Relaxed structures: P-6m2 MoP(10-11) on P21/m MoTe2(001)

5 cells of MoP(10-11) on 3 of MoTe2(001), with [1-10-1] along [100]; the film is strained by +1.9% and −4.7% in the plane and +1.0% along its normal. The learned potential PET-MAD placed the film on the substrate, for up to three pairs of terminations. DFT then relaxed up to 6 Å on each side of the interface, with the rest of the substrate held and the rest of the film rigid, and the same atoms of each slab alone.

The strained slab of P-6m2 MoP(10-11) alone (30 Mo and 30 P atoms), relaxed in r2SCAN+rVV10:
60
Lattice="0 6.3308 0 -10.4918 0 0 0 0 24" pbc="T T F"
Mo -1.379 0.634 6.581
Mo -7.674 1.901 6.58
Mo -3.477 3.167 6.581
Mo -9.772 4.433 6.58
Mo -5.575 5.699 6.58
P -9.527 0.428 6.65
P -5.331 1.694 6.65
P -1.134 2.961 6.65
P -7.429 4.227 6.65
P -3.232 5.493 6.65
Mo -3.737 0.847 8.568
Mo -10.033 2.113 8.568
Mo -5.836 3.379 8.568
Mo -1.639 4.645 8.568
Mo -7.934 5.912 8.568
P -1.37 0.657 8.925
P -7.665 1.923 8.925
P -3.469 3.189 8.925
P -9.764 4.456 8.925
P -5.567 5.722 8.925
Mo -6.133 1.039 10.663
Mo -1.936 2.305 10.663
Mo -8.231 3.571 10.663
Mo -4.035 4.837 10.663
Mo -10.329 6.104 10.663
P -3.759 0.855 11.022
P -10.054 2.121 11.022
P -5.858 3.388 11.022
P -1.661 4.654 11.022
P -7.956 5.92 11.022
Mo -8.546 1.222 12.77
Mo -4.35 2.488 12.77
Mo -0.153 3.754 12.77
Mo -6.448 5.021 12.77
Mo -2.252 6.287 12.77
P -6.17 1.035 13.138
P -1.973 2.301 13.138
P -8.268 3.568 13.138
P -4.071 4.834 13.138
P -10.366 6.1 13.138
Mo -4.656 0.137 14.871
Mo -0.46 1.403 14.871
Mo -6.755 2.67 14.871
Mo -2.558 3.936 14.871
Mo -8.853 5.202 14.871
P -8.567 1.222 15.256
P -4.37 2.488 15.256
P -0.173 3.754 15.256
P -6.468 5.02 15.256
P -2.272 6.286 15.256
Mo -7.02 0.357 16.879
Mo -2.823 1.623 16.879
Mo -9.118 2.889 16.879
Mo -4.922 4.155 16.879
Mo -0.725 5.422 16.879
P -4.659 0.174 17.421
P -0.462 1.44 17.421
P -6.757 2.706 17.421
P -2.561 3.972 17.421
P -8.856 5.238 17.421

The interface (42 Mo, 30 P and 24 Te atoms), relaxed in r2SCAN+rVV10:
96
Lattice="0 6.3308 0 -10.4918 0 0 0 0 38.4" pbc="T T F"
Te -9.613 5.041 7.024
Te -6.115 5.041 7.024
Te -2.618 5.041 7.024
Te -7.867 1.897 7.594
Te -4.369 1.897 7.594
Te -0.872 1.897 7.594
Mo -7.865 4.376 8.974
Mo -4.368 4.376 8.974
Mo -0.871 4.376 8.974
Mo -9.618 0.332 9.174
Mo -6.121 0.332 9.174
Mo -2.623 0.332 9.174
Te -9.616 2.803 10.523
Te -6.119 2.803 10.523
Te -2.622 2.803 10.523
Te -7.869 5.999 11.123
Te -4.372 5.999 11.123
Te -0.874 5.999 11.123
Te -7.811 3.395 13.982
Te -4.338 3.358 14.063
Te -0.833 3.344 14.168
Te -9.559 0.123 14.594
Te -6.087 0.205 14.553
Te -2.582 0.167 14.749
Mo -9.439 3.998 16.022
Mo -6.109 4.094 15.956
Mo -7.845 1.744 16.099
Mo -2.664 4.004 16.077
Mo -0.656 1.635 16.207
Mo -4.457 1.7 16.184
Te -7.846 5.675 17.519
Te -0.762 5.414 17.648
Te -4.38 5.59 17.663
Te -2.553 2.241 18.018
Te -6.144 2.481 18.026
Te -9.514 2.284 18.185
Mo -8.72 0.438 20.426
Mo -0.345 4.226 20.435
Mo -4.518 5.518 20.528
Mo -2.456 1.713 20.623
Mo -6.619 2.972 20.595
P -6.354 0.637 20.743
P -8.471 4.427 20.707
P -2.176 5.7 20.702
P -4.277 3.187 20.772
P -0.12 1.874 20.861
Mo -8.999 2.764 22.532
Mo -6.905 5.29 22.545
Mo -0.627 0.205 22.566
Mo -4.807 1.483 22.582
Mo -2.692 4.03 22.562
P -8.726 0.407 22.893
P -0.326 4.2 22.911
P -2.437 1.679 23.02
P -6.617 2.941 22.997
P -4.521 5.474 22.96
Mo -3.019 0.037 24.696
Mo -7.229 1.298 24.674
Mo -0.911 2.576 24.684
Mo -5.107 3.845 24.682
Mo -9.309 5.103 24.657
P -0.638 0.221 25.033
P -4.849 1.489 25.045
P -9.034 2.76 25.034
P -2.731 4.022 25.038
P -6.938 5.286 25.032
Mo -9.633 1.129 26.785
Mo -3.338 2.396 26.785
Mo -7.535 3.662 26.785
Mo -1.24 4.928 26.785
Mo -5.437 6.194 26.785
P -3.06 0.05 27.154
P -7.257 1.316 27.154
P -0.961 2.582 27.154
P -5.158 3.849 27.154
P -9.355 5.115 27.154
Mo -1.547 0.948 28.886
Mo -5.743 2.214 28.886
Mo -9.94 3.48 28.886
Mo -3.645 4.747 28.886
Mo -7.842 6.013 28.886
P -9.654 1.13 29.271
P -3.359 2.396 29.271
P -7.555 3.662 29.271
P -1.26 4.928 29.271
P -5.457 6.194 29.271
Mo -3.91 0.728 30.894
Mo -8.107 1.994 30.894
Mo -1.812 3.261 30.894
Mo -6.009 4.527 30.894
Mo -10.205 5.793 30.894
P -1.549 0.912 31.436
P -5.746 2.178 31.436
P -9.943 3.444 31.436
P -3.648 4.71 31.436
P -7.844 5.976 31.436
